Relaxed structures: Fm-3m HfB12(100) on 4H SiC(11-20)

2 cells of HfB12(100) on 1 of SiC(11-20), with [011] along [1-100]; the film is strained by +2.3% and −3.4% in the plane and +0.5% along its normal. The learned potential PET-MAD placed the film on the substrate, for up to three pairs of terminations. DFT then relaxed up to 6 Å on each side of the interface, with the rest of the substrate held and the rest of the film rigid, and the same atoms of each slab alone.

The interface (72 B, 48 C, 6 Hf and 48 Si atoms), relaxed in r2SCAN+rVV10:
174
Lattice="5.3243 0 0 0 10.0628 0 0 0 43.2" pbc="T T F"
C 2.645 1.851 7.367
C 0.902 4.351 7.449
C 2.679 6.88 7.371
C 4.418 9.383 7.45
Si 2.85 0.123 7.609
Si 1.081 2.62 7.636
Si 2.468 5.153 7.612
Si 4.242 7.652 7.638
C 5.302 1.866 8.905
Si 3.545 2.509 8.858
C 3.55 4.388 8.903
Si 5.302 5.022 8.884
C 0.02 6.898 8.905
Si 1.777 7.544 8.859
C 1.769 9.423 8.902
Si 0.018 10.053 8.886
C 2.665 1.886 10.443
C 2.658 6.919 10.442
Si 0.885 2.518 10.474
C 0.871 4.41 10.455
Si 2.649 5.029 10.47
Si 4.438 7.549 10.474
C 4.45 9.441 10.458
Si 2.672 10.06 10.47
C 5.322 1.882 11.994
Si 3.547 2.513 11.987
C 3.547 4.406 11.991
Si 5.322 5.027 11.993
C 0.002 6.913 11.994
Si 1.776 7.545 11.988
C 1.777 9.437 11.991
Si 0.002 10.059 11.994
C 2.662 1.884 13.528
Si 0.887 2.515 13.528
C 0.887 4.407 13.528
Si 2.662 5.03 13.528
C 2.662 6.916 13.528
Si 4.437 7.546 13.528
C 4.437 9.438 13.528
Si 2.662 10.062 13.528
C 0 1.884 15.065
Si 3.549 2.515 15.065
C 3.549 4.407 15.065
Si 0 5.03 15.065
C 0 6.916 15.065
Si 1.775 7.546 15.065
C 1.775 9.438 15.065
Si 0 10.062 15.065
C 2.662 1.884 16.602
Si 0.887 2.515 16.602
C 0.887 4.407 16.602
Si 2.662 5.03 16.602
C 2.662 6.916 16.602
Si 4.437 7.546 16.602
C 4.437 9.438 16.602
Si 2.662 10.062 16.602
C 0 1.884 18.139
Si 3.549 2.515 18.139
C 3.549 4.407 18.139
Si 0 5.03 18.139
C 0 6.916 18.139
Si 1.775 7.546 18.139
C 1.775 9.438 18.139
Si 0 10.062 18.139
Si 2.66 0.001 19.683
C 2.658 1.886 19.675
Si 0.886 2.52 19.672
C 0.893 4.411 19.675
Si 2.667 5.033 19.677
C 2.663 6.92 19.676
Si 4.439 7.546 19.676
C 4.434 9.439 19.678
Si 5.321 0.01 21.21
C 5.316 1.888 21.2
Si 3.547 2.522 21.209
C 3.563 4.411 21.209
Si 0.011 5.037 21.216
C 0.001 6.925 21.209
Si 1.771 7.546 21.213
C 1.768 9.441 21.233
C 2.643 1.892 22.741
Si 0.881 2.518 22.73
C 0.92 4.387 22.738
C 2.693 6.915 22.732
C 4.414 9.443 22.74
Si 2.64 0.03 22.771
Si 2.688 5.025 22.756
Si 4.439 7.564 22.758
C 0.051 6.911 24.141
C 5.285 1.919 24.231
Si 0.032 5.066 24.249
Si 1.788 7.541 24.236
Si 5.167 0.087 24.303
Si 3.496 2.494 24.309
C 3.574 4.411 24.295
C 1.849 9.415 24.394
B 3.026 9.94 25.506
B 0.743 1.975 25.615
B 2.901 4.788 25.68
B 0.464 6.783 25.683
B 1.348 0.133 25.867
B 2.482 1.535 25.892
B 1.161 5.167 26.027
B 2.236 6.521 25.994
B 3.812 9.04 26.762
B 5.196 2.661 26.918
B 5.094 7.696 26.88
B 3.756 4.047 26.955
B 3.362 7.381 27.009
B 0.238 9.344 27.009
B 3.439 2.353 27.107
B 0.196 4.328 27.188
B 4.46 10.057 28.219
B 4.548 1.633 28.274
B 0.949 3.264 28.323
B 2.68 3.357 28.314
B 4.374 5.052 28.305
B 4.417 6.692 28.272
B 0.929 8.358 28.284
B 2.66 8.4 28.281
Hf 1.814 0.843 28.514
Hf 1.831 5.85 28.495
B 3.584 2.462 29.547
B 0.045 4.212 29.518
B 0.041 7.474 29.514
B 3.557 9.267 29.512
B 0.046 2.459 29.564
B 3.569 4.196 29.573
B 3.567 7.535 29.57
B 0.016 9.217 29.556
B 0.906 1.68 30.749
B 0.906 6.712 30.749
B 2.701 1.681 30.752
B 0.904 4.985 30.754
B 2.704 4.983 30.756
B 2.701 6.713 30.752
B 0.904 10.016 30.754
B 2.704 10.014 30.756
B 0.035 0.826 32.041
B 3.644 0.841 31.991
B 1.771 2.506 32.018
Hf 4.457 3.339 31.973
B 1.755 4.137 32.005
B 0.035 5.858 32.041
B 3.644 5.872 31.991
B 1.771 7.538 32.018
Hf 4.457 8.37 31.973
B 1.755 9.169 32.005
B 2.746 1.683 33.239
B 2.746 4.962 33.185
B 2.746 6.714 33.239
B 2.746 9.993 33.185
B 0.933 1.679 33.338
B 0.924 4.958 33.328
B 0.933 6.71 33.338
B 0.924 9.989 33.328
B 3.644 4.153 34.358
B 3.644 9.185 34.358
B 3.604 2.439 34.511
B 3.604 7.47 34.511
B 0.159 2.357 34.71
B 0.099 4.234 34.664
B 0.159 7.388 34.71
B 0.099 9.265 34.664
Hf 1.98 0.799 35.317
Hf 1.98 5.831 35.317
B 1.282 3.373 35.549
B 1.282 8.404 35.549
B 4.333 1.462 35.68
B 4.333 6.493 35.68
B 2.954 3.502 35.826
B 2.954 8.534 35.826
B 4.165 4.832 35.868
B 4.165 9.863 35.868

The strained slab of Fm-3m HfB12(100) alone (72 B and 6 Hf atoms), relaxed in r2SCAN+rVV10:
78
Lattice="5.3243 0 0 0 10.0628 0 0 0 23.04" pbc="T T F"
B 1.234 0.218 6.607
B 2.367 1.441 6.623
B 0.797 1.784 6.627
B 2.801 4.904 6.615
B 1.234 5.249 6.607
B 2.367 6.472 6.623
B 0.797 6.815 6.628
B 2.801 9.936 6.615
B 5.109 2.692 7.46
B 3.816 3.999 7.451
B 5.109 7.724 7.461
B 3.816 9.031 7.451
B 3.417 2.341 7.629
B 0.178 4.353 7.612
B 3.417 7.373 7.629
B 0.178 9.385 7.612
B 4.445 0.008 8.854
B 4.473 1.648 8.856
B 0.933 3.353 8.852
B 2.672 3.377 8.851
B 4.444 5.039 8.854
B 4.473 6.679 8.856
B 0.933 8.384 8.852
B 2.672 8.409 8.851
Hf 1.795 0.84 9.165
Hf 1.795 5.871 9.165
B 0.062 2.457 10.095
B 3.545 4.24 10.111
B 0.062 7.489 10.095
B 3.545 9.271 10.111
B 3.585 2.511 10.154
B 0.013 4.192 10.158
B 3.585 7.542 10.154
B 0.013 9.223 10.158
B 0.904 1.699 11.329
B 2.699 1.7 11.332
B 0.902 5.003 11.334
B 2.702 5.002 11.336
B 0.904 6.73 11.329
B 2.699 6.731 11.332
B 0.902 10.035 11.334
B 2.702 10.033 11.336
B 0.033 0.845 12.62
B 3.642 0.86 12.57
B 1.769 2.525 12.598
Hf 4.454 3.358 12.553
B 1.753 4.156 12.584
B 0.033 5.876 12.62
B 3.642 5.891 12.57
B 1.769 7.556 12.598
Hf 4.454 8.389 12.553
B 1.753 9.187 12.584
B 2.744 1.702 13.819
B 2.743 4.98 13.764
B 2.744 6.733 13.819
B 2.743 10.012 13.764
B 0.931 1.697 13.917
B 0.921 4.977 13.908
B 0.931 6.729 13.917
B 0.921 10.008 13.908
B 3.642 4.172 14.937
B 3.642 9.203 14.937
B 3.602 2.458 15.091
B 3.602 7.489 15.091
B 0.097 4.253 15.244
B 0.097 9.284 15.244
B 0.157 2.376 15.29
B 0.157 7.407 15.29
Hf 1.978 0.818 15.897
Hf 1.978 5.849 15.897
B 1.279 3.391 16.129
B 1.279 8.423 16.129
B 4.331 1.48 16.259
B 4.331 6.512 16.259
B 2.952 3.521 16.406
B 4.162 4.851 16.447
B 2.952 8.552 16.406
B 4.162 9.882 16.447

The interface (72 B, 48 C, 6 Hf and 48 Si atoms), relaxed in r2SCAN+rVV10:
174
Lattice="5.3243 0 0 0 10.0628 0 0 0 43.2" pbc="T T F"
C 2.645 1.851 7.417
C 2.679 6.88 7.421
C 0.902 4.351 7.498
C 4.418 9.383 7.5
Si 2.85 0.123 7.659
Si 1.081 2.62 7.686
Si 2.468 5.153 7.662
Si 4.242 7.652 7.688
Si 3.545 2.509 8.908
Si 5.302 5.022 8.933
Si 1.777 7.544 8.908
Si 0.018 10.053 8.935
C 5.302 1.866 8.955
C 3.55 4.388 8.952
C 0.02 6.898 8.955
C 1.769 9.423 8.952
C 2.665 1.886 10.492
Si 0.885 2.518 10.523
C 0.871 4.41 10.504
Si 2.649 5.029 10.519
C 2.658 6.919 10.491
Si 4.438 7.549 10.523
C 4.45 9.441 10.507
Si 2.672 10.06 10.519
C 5.322 1.882 12.044
Si 3.547 2.513 12.037
C 3.547 4.406 12.041
Si 5.322 5.027 12.043
C 0.002 6.913 12.044
Si 1.776 7.545 12.037
C 1.777 9.437 12.041
Si 0.002 10.059 12.043
C 2.662 1.884 13.578
Si 0.887 2.515 13.578
C 0.887 4.407 13.578
Si 2.662 5.03 13.578
C 2.662 6.916 13.578
Si 4.437 7.546 13.578
C 4.437 9.438 13.578
Si 2.662 10.062 13.578
C 0 1.884 15.115
Si 3.549 2.515 15.115
C 3.549 4.407 15.115
Si 0 5.03 15.115
C 0 6.916 15.115
Si 1.775 7.546 15.115
C 1.775 9.438 15.115
Si 0 10.062 15.115
C 2.662 1.884 16.652
Si 0.887 2.515 16.652
C 0.887 4.407 16.652
Si 2.662 5.03 16.652
C 2.662 6.916 16.652
Si 4.437 7.546 16.652
C 4.437 9.438 16.652
Si 2.662 10.062 16.652
C 0 1.884 18.189
Si 3.549 2.515 18.189
C 3.549 4.407 18.189
Si 0 5.03 18.189
C 0 6.916 18.189
Si 1.775 7.546 18.189
C 1.775 9.438 18.189
Si 0 10.062 18.189
C 2.676 1.877 19.721
Si 0.902 2.518 19.733
C 0.875 4.411 19.73
Si 2.65 5.025 19.717
C 2.65 6.909 19.721
Si 4.424 7.55 19.735
C 4.45 9.444 19.731
Si 2.674 10.056 19.717
Si 3.582 2.5 21.247
C 3.525 4.385 21.242
Si 1.742 7.53 21.247
C 1.8 9.415 21.243
Si 0.039 0.004 21.263
C 0.044 1.892 21.296
Si 5.287 5.035 21.263
C 5.279 6.924 21.302
C 2.709 1.829 22.767
Si 0.974 2.566 22.83
C 0.838 4.45 22.809
Si 2.62 4.981 22.785
C 2.614 6.86 22.766
Si 4.348 7.597 22.837
C 4.489 9.481 22.81
Si 2.706 10.014 22.784
Si 3.71 2.384 24.237
C 3.47 4.247 24.245
Si 1.616 7.414 24.242
C 1.855 9.28 24.244
Si 0.182 0.044 24.311
Si 5.145 5.069 24.313
C 0.234 1.962 24.439
C 5.087 6.99 24.453
B 0.411 2.781 25.908
B 4.943 7.821 25.931
B 3.304 1.529 26.074
B 0.32 4.495 26.096
B 2.052 6.567 26.062
B 5.032 9.529 26.1
B 1.693 1.493 26.332
Hf 2.726 3.95 26.329
B 3.671 6.53 26.306
Hf 2.613 9.004 26.316
B 4.327 2.28 27.231
B 4.535 5.362 27.237
B 1.062 5.527 27.243
B 1.028 7.321 27.219
B 0.81 0.338 27.25
B 4.284 0.488 27.252
B 0.69 2.097 27.507
B 4.669 7.107 27.512
B 1.846 8.049 28.544
B 1.674 2.941 28.647
B 3.515 3.013 28.557
B 1.83 4.707 28.552
B 3.623 4.727 28.557
B 3.512 9.726 28.552
B 1.72 9.761 28.571
B 3.682 7.956 28.656
B 2.659 0.51 29.845
B 2.694 2.144 29.847
B 4.459 3.874 29.845
B 2.692 5.54 29.843
B 2.644 7.174 29.849
B 0.892 8.892 29.846
B 0.864 3.911 29.857
B 4.486 8.936 29.857
Hf 5.317 1.346 30.016
Hf 0.028 6.374 30.047
B 1.775 2.993 31.122
B 3.574 2.993 31.12
B 1.777 4.722 31.125
B 3.573 4.723 31.123
B 1.775 8.024 31.122
B 3.574 8.024 31.12
B 1.777 9.754 31.125
B 3.573 9.755 31.123
B 0.902 0.485 32.333
B 4.429 0.469 32.329
B 0.922 2.219 32.333
B 4.452 2.198 32.325
B 0.902 5.517 32.333
B 4.429 5.5 32.329
B 4.452 7.229 32.325
B 0.922 7.25 32.333
Hf 2.679 3.854 33.342
Hf 2.679 8.885 33.342
B 3.547 1.308 33.602
B 1.81 1.378 33.602
B 0.053 3.039 33.601
B 5.282 4.681 33.601
B 3.547 6.339 33.602
B 1.81 6.409 33.602
B 0.053 8.07 33.601
B 5.282 9.713 33.601
B 1.059 0.332 34.796
B 4.295 2.352 34.808
B 1.059 5.363 34.796
B 4.295 7.383 34.808
B 4.702 0.699 35.018
B 0.655 1.987 35.016
B 4.702 5.73 35.018
B 0.655 7.019 35.016
B 3.235 3.252 35.777
B 2.115 4.463 35.764
B 3.235 8.284 35.777
B 2.115 9.494 35.764
B 1.655 2.901 35.862
B 3.702 4.812 35.858
B 1.655 7.933 35.862
B 3.702 9.844 35.858

The strained slab of Fm-3m HfB12(100) alone (72 B and 6 Hf atoms), relaxed in r2SCAN+rVV10:
78
Lattice="5.3243 0 0 0 10.0628 0 0 0 23.04" pbc="T T F"
B 3.824 1.486 6.628
B 5.051 2.841 6.596
B 3.823 6.517 6.627
B 5.051 7.872 6.596
B 5.205 4.504 6.768
B 5.205 9.536 6.768
B 2.126 1.37 6.869
B 2.126 6.401 6.869
Hf 2.832 3.819 7.068
Hf 2.832 8.851 7.068
B 1.038 0.372 7.731
B 1.037 5.404 7.731
B 0.982 2.229 7.771
B 0.982 7.261 7.771
B 4.491 0.445 7.935
B 4.491 5.476 7.935
B 4.552 2.138 8.09
B 4.552 7.169 8.089
B 1.786 2.977 9.108
B 1.787 4.716 9.109
B 1.786 8.008 9.108
B 1.787 9.747 9.109
B 3.613 2.962 9.229
B 3.598 4.709 9.177
B 3.613 7.993 9.229
B 3.597 9.741 9.178
B 2.628 0.509 10.417
B 2.613 2.147 10.431
B 0.899 3.865 10.405
B 2.628 5.541 10.417
B 2.613 7.179 10.431
B 0.899 8.896 10.405
B 4.492 3.88 10.453
B 4.492 8.912 10.453
Hf 5.315 1.353 10.602
Hf 5.315 6.385 10.602
B 1.764 2.99 11.711
B 3.562 2.99 11.71
B 1.765 4.719 11.715
B 3.561 4.72 11.712
B 1.764 8.021 11.711
B 3.562 8.021 11.71
B 1.765 9.751 11.715
B 3.561 9.752 11.712
B 0.89 0.482 12.922
B 4.418 0.466 12.918
B 0.91 2.216 12.922
B 4.44 2.195 12.914
B 0.89 5.514 12.922
B 4.418 5.497 12.918
B 0.91 7.247 12.922
B 4.44 7.226 12.914
Hf 2.667 3.851 13.931
Hf 2.667 8.882 13.931
B 3.536 1.305 14.191
B 1.798 1.375 14.191
B 0.041 3.036 14.19
B 5.271 4.678 14.19
B 3.536 6.336 14.191
B 1.798 6.406 14.191
B 0.041 8.067 14.19
B 5.271 9.71 14.19
B 1.048 0.329 15.385
B 4.283 2.349 15.397
B 1.048 5.36 15.385
B 4.283 7.38 15.397
B 4.69 0.696 15.607
B 0.643 1.984 15.605
B 4.69 5.727 15.607
B 0.643 7.016 15.605
B 3.224 3.249 16.366
B 2.103 4.46 16.353
B 3.69 4.809 16.447
B 3.224 8.281 16.366
B 2.103 9.491 16.353
B 3.69 9.841 16.447
B 1.643 2.898 16.452
B 1.643 7.929 16.452
